Relaxed structures: R-3m LaSb5O12(10-14) on Pm-3m SrZrO3(110)

1 cell of LaSb5O12(10-14) on 3 of SrZrO3(110), with [1-210] along [1-11]; the film is strained by +1.1% and −1.6% in the plane and +0.3% along its normal. The learned potential PET-MAD placed the film on the substrate, for up to three pairs of terminations. DFT then relaxed up to 6 Å on each side of the interface, with the rest of the substrate held and the rest of the film rigid, and the same atoms of each slab alone.

The interface (6 La, 135 O, 30 Sb, 21 Sr and 21 Zr atoms), relaxed in r2SCAN+rVV10:
213
Lattice="4.1398 5.8546 0 -8.2797 5.8546 0 0 0 56" pbc="T T F"
O -6.205 4.827 7.259
O -2.065 4.827 7.259
O 2.075 4.827 7.259
O 0.002 2.68 7.967
O -4.138 8.534 7.967
O 0.002 8.535 7.967
Sr 0.002 0.119 8.116
Sr -4.138 5.974 8.116
Sr 0.002 5.974 8.116
Zr -2.068 3.133 8.17
Zr 2.072 3.133 8.17
Zr -2.068 8.988 8.17
O -6.208 7.019 9.329
O -2.068 7.019 9.329
O 2.071 7.019 9.329
O -2.071 4.005 9.93
O 2.069 4.005 9.93
O -2.071 9.86 9.93
O -4.139 5.761 11.048
O 0 5.761 11.048
Zr -6.21 5.888 11.007
Zr -2.07 5.888 11.007
Zr 2.07 5.888 11.007
O -4.139 11.615 11.048
Sr -4.14 3.079 11.214
Sr 0 3.079 11.214
Sr -4.14 8.934 11.214
O -2.07 1.464 12.524
O -6.21 4.391 12.524
O -2.07 4.391 12.524
O 2.07 4.391 12.524
O -6.21 7.318 12.524
O -2.07 7.318 12.524
Sr 0 0 13.987
O -4.14 2.927 13.987
Zr -2.07 2.927 13.987
O 0 2.927 13.987
Zr 2.07 2.927 13.987
Sr -4.14 5.855 13.987
Sr 0 5.855 13.987
O -4.14 8.782 13.987
Zr -2.07 8.782 13.987
O -2.07 1.464 15.451
O -6.21 4.391 15.451
O -2.07 4.391 15.451
O 2.07 4.391 15.451
O -6.21 7.318 15.451
O -2.07 7.318 15.451
O 0 0 16.915
Sr -4.14 2.927 16.915
Sr 0 2.927 16.915
Zr -6.21 5.855 16.915
O -4.14 5.855 16.915
Zr -2.07 5.855 16.915
O 0 5.855 16.915
Zr 2.07 5.855 16.915
Sr -4.14 8.782 16.915
O -2.07 1.464 18.378
O -6.21 4.391 18.378
O -2.07 4.391 18.378
O 2.07 4.391 18.378
O -6.21 7.318 18.378
O -2.07 7.318 18.378
Sr 0 0 19.842
O -4.14 2.927 19.842
Zr -2.07 2.927 19.842
O 0 2.927 19.842
Zr 2.07 2.927 19.842
Sr -4.14 5.855 19.842
Sr 0 5.855 19.842
O -4.14 8.782 19.842
Zr -2.07 8.782 19.842
O -2.07 1.464 21.306
O -6.21 4.391 21.306
O -2.07 4.391 21.306
O 2.07 4.391 21.306
O -6.21 7.318 21.306
O -2.07 7.318 21.306
O -4.135 11.705 22.501
Sr -4.099 8.817 22.609
Sr 0.039 3.023 22.711
O -4.173 6.007 22.727
Sr -0.045 8.809 22.67
Zr -2.065 5.829 22.768
Zr 2.139 5.84 22.795
Zr -6.28 5.876 22.799
O 0.028 5.796 22.869
O 2.261 4.008 23.806
O -2.361 4.111 23.969
O -1.948 9.962 24.049
O -2.051 7.016 24.428
O -6.428 6.929 24.584
O 2.239 7.028 24.557
Sr -4.208 5.78 25.233
O -0.02 3.263 25.254
Zr -2.047 2.969 25.644
Zr 2.067 3.131 25.579
Sr 0.125 5.886 25.616
O -4.171 8.407 25.615
O 0.033 8.499 25.654
Zr -2.084 8.721 25.651
Sr -0.019 0.218 26.224
O 2.185 4.795 26.52
O -2.338 4.915 26.512
O -2.192 10.224 27.064
O -1.931 7.425 27.512
O 1.332 2.152 27.683
O -1.365 2.374 27.665
Sb -5.312 6.913 28.035
O -0.2 4.895 28.216
Sb -1.984 5.639 28.215
Sb -0.092 3.044 28.965
O -3.567 4.796 29.078
O -4.485 8.177 29.245
La -2.094 9.223 29.172
O -6.217 5.881 29.369
O -1.789 6.447 29.999
O 1.341 3.728 30.208
O -4.197 10.538 30.167
O -0.21 1.558 30.269
O -1.384 3.742 30.507
Sb -5.162 9.025 30.918
Sb -2.833 5.028 30.982
Sb -7.259 6.089 31.003
Sb 0.79 7.003 31.248
O -0.616 8.406 31.284
O -5.993 4.743 31.617
O -3.422 8.305 31.564
O -6.118 7.515 31.733
La 0.093 3.074 32.572
O 2.567 4.074 32.601
O -0.003 5.765 32.573
O 0.068 0.475 32.704
O -2.389 2.142 32.675
Sb -1.956 8.954 32.664
O -1.973 4.551 33.616
O -4.655 3.73 33.837
O -2.082 7.357 33.835
O -3.132 9.749 34.035
Sb 3.531 5.048 34.051
Sb -2.889 3.003 34.384
Sb -0.821 5.932 34.382
O 1.495 2.113 34.731
Sb -5.167 6.815 34.715
O -1.125 2.274 34.93
O 0.441 4.507 34.93
O 0.329 7.314 35.155
Sb 0.328 2.925 36.106
O -3.38 3.815 36.123
O -5.867 5.572 36.091
O -1.76 6.133 36.121
O -4.241 7.889 36.092
La -1.74 8.779 36.106
O -3.818 10.246 37.064
O 0.214 1.343 37.282
O 1.781 3.57 37.285
O -0.836 3.735 37.483
Sb -2.453 4.888 37.498
Sb -6.805 5.773 37.83
Sb -4.733 8.698 37.832
Sb 1.268 6.656 38.163
O -0.35 7.809 38.179
O -5.543 4.348 38.378
O -2.969 7.969 38.377
O -5.655 7.154 38.602
O -1.946 1.875 39.539
O 0.569 5.413 39.538
La 0.556 2.764 39.553
O -7.744 5.973 39.568
Sb -1.516 8.62 39.554
O -5.225 9.51 39.57
O -1.522 4.232 40.511
O -4.203 3.411 40.732
O -1.63 7.037 40.73
O -2.681 9.43 40.93
Sb -4.297 10.584 40.945
Sb -2.438 2.684 41.279
Sb -0.369 5.613 41.277
Sb -4.716 6.496 41.61
O -6.334 7.649 41.626
O -0.674 1.955 41.825
O 0.892 4.188 41.825
O 0.78 6.995 42.05
Sb 0.779 2.61 42.977
O -2.938 3.488 43.027
O -5.39 5.264 43.027
O -1.347 5.824 42.998
O -3.824 7.625 42.97
La -1.278 8.443 43.045
O -3.379 9.978 43.999
O 0.67 1.043 44.18
O 2.198 3.27 44.173
O -0.373 3.495 44.357
Sb -2.041 4.603 44.377
Sb -4.32 8.415 44.728
Sb -6.32 5.463 44.769
O 0.058 7.459 45.164
O -2.557 7.704 45.227
O -5.091 4.022 45.365
Sb 1.745 6.391 45.367
O -5.241 6.891 45.526
La 0.778 2.47 46.258
O -1.303 1.681 46.486
O -7.281 5.732 46.509
Sb -1.174 8.257 46.54
O -4.884 9.254 46.461
O 1.003 5.136 46.873
O -1.465 6.509 47.399
O -3.684 2.763 47.661
O -2.341 9.143 47.837
Sb -3.888 10.292 47.785
Sb -0.011 5.828 48.458
O 0.707 7.669 48.724

The strained slab of R-3m LaSb5O12(10-14) alone (6 La, 72 O and 30 Sb atoms), relaxed in r2SCAN+rVV10:
108
Lattice="4.1398 5.8546 0 -8.2797 5.8546 0 0 0 34.56" pbc="T T F"
O -2.304 7.084 6.664
O 1.077 2.538 7.082
O -1.699 3.477 7.13
Sb -5.723 7.135 7.065
Sb -1.96 5.427 7.489
O -0.034 5.262 7.81
O -3.703 4.812 8.313
O -6.472 5.794 8.277
Sb -0.129 3.343 8.368
O -4.679 8.087 8.448
La -2.266 8.767 8.519
O -1.972 6.448 9.243
O -4.331 10.462 9.331
O -0.301 1.643 9.437
O 1.265 3.839 9.702
O -1.451 3.879 9.9
Sb -7.369 6.057 10.028
Sb -3.054 5.061 10.21
Sb -5.245 8.975 10.172
Sb 0.774 6.974 10.465
O -0.693 8.354 10.486
O -6.102 4.67 10.652
O -3.45 8.269 10.725
O -6.165 7.394 10.843
O -0.02 0.407 11.791
La 0.029 3.042 11.822
O 0.016 5.768 11.817
O -2.444 2.152 11.891
O 2.588 3.897 11.937
Sb -2 8.983 11.87
O -2.011 4.573 12.817
O -4.692 3.752 13.038
O -2.119 7.379 13.036
O -3.17 9.771 13.236
Sb 3.494 5.07 13.251
Sb -2.926 3.025 13.585
Sb -0.858 5.955 13.583
O 1.457 2.136 13.932
Sb -5.205 6.837 13.916
O -1.163 2.296 14.131
O 0.404 4.529 14.131
O 0.291 7.336 14.356
Sb 0.291 2.947 15.307
O -3.418 3.837 15.324
O -5.904 5.595 15.292
O -1.797 6.155 15.322
O -4.279 7.912 15.293
La -1.777 8.801 15.307
O -3.855 10.268 16.265
O 0.176 1.365 16.483
O 1.743 3.592 16.485
O -0.874 3.757 16.683
Sb -2.49 4.911 16.699
Sb -6.842 5.795 17.031
Sb -4.771 8.72 17.032
Sb 1.231 6.678 17.364
O -0.387 7.831 17.38
O -5.58 4.37 17.579
O -3.007 7.992 17.578
O -5.693 7.177 17.803
O -1.983 1.897 18.74
O 0.531 5.435 18.739
La 0.518 2.787 18.754
O -7.781 5.995 18.769
Sb -1.554 8.642 18.755
O -5.262 9.532 18.771
O -1.56 4.254 19.712
O -4.241 3.433 19.933
O -1.668 7.06 19.931
O -2.718 9.452 20.131
Sb -4.335 10.606 20.146
Sb -2.475 2.706 20.48
Sb -0.407 5.636 20.478
Sb -4.753 6.518 20.811
O -6.371 7.671 20.827
O -0.711 1.977 21.026
O 0.855 4.21 21.026
O 0.743 7.017 21.251
Sb 0.741 2.632 22.178
O -2.976 3.511 22.228
O -5.427 5.287 22.228
O -1.385 5.846 22.199
O -3.862 7.647 22.171
La -1.316 8.465 22.246
O -3.417 10 23.2
O 0.632 1.065 23.381
O 2.161 3.293 23.374
O -0.411 3.518 23.558
Sb -2.078 4.625 23.578
Sb -4.358 8.437 23.929
Sb -6.357 5.485 23.969
O 0.02 7.482 24.365
O -2.595 7.726 24.428
O -5.128 4.044 24.565
Sb 1.708 6.413 24.567
O -5.279 6.913 24.727
La 0.741 2.492 25.459
O -1.341 1.704 25.687
O -7.318 5.755 25.71
Sb -1.211 8.279 25.741
O -4.922 9.277 25.661
O 0.965 5.159 26.074
O -1.502 6.531 26.6
O -3.722 2.786 26.862
O -2.379 9.166 27.037
Sb -3.926 10.314 26.986
Sb -0.049 5.851 27.659
O 0.67 7.691 27.925
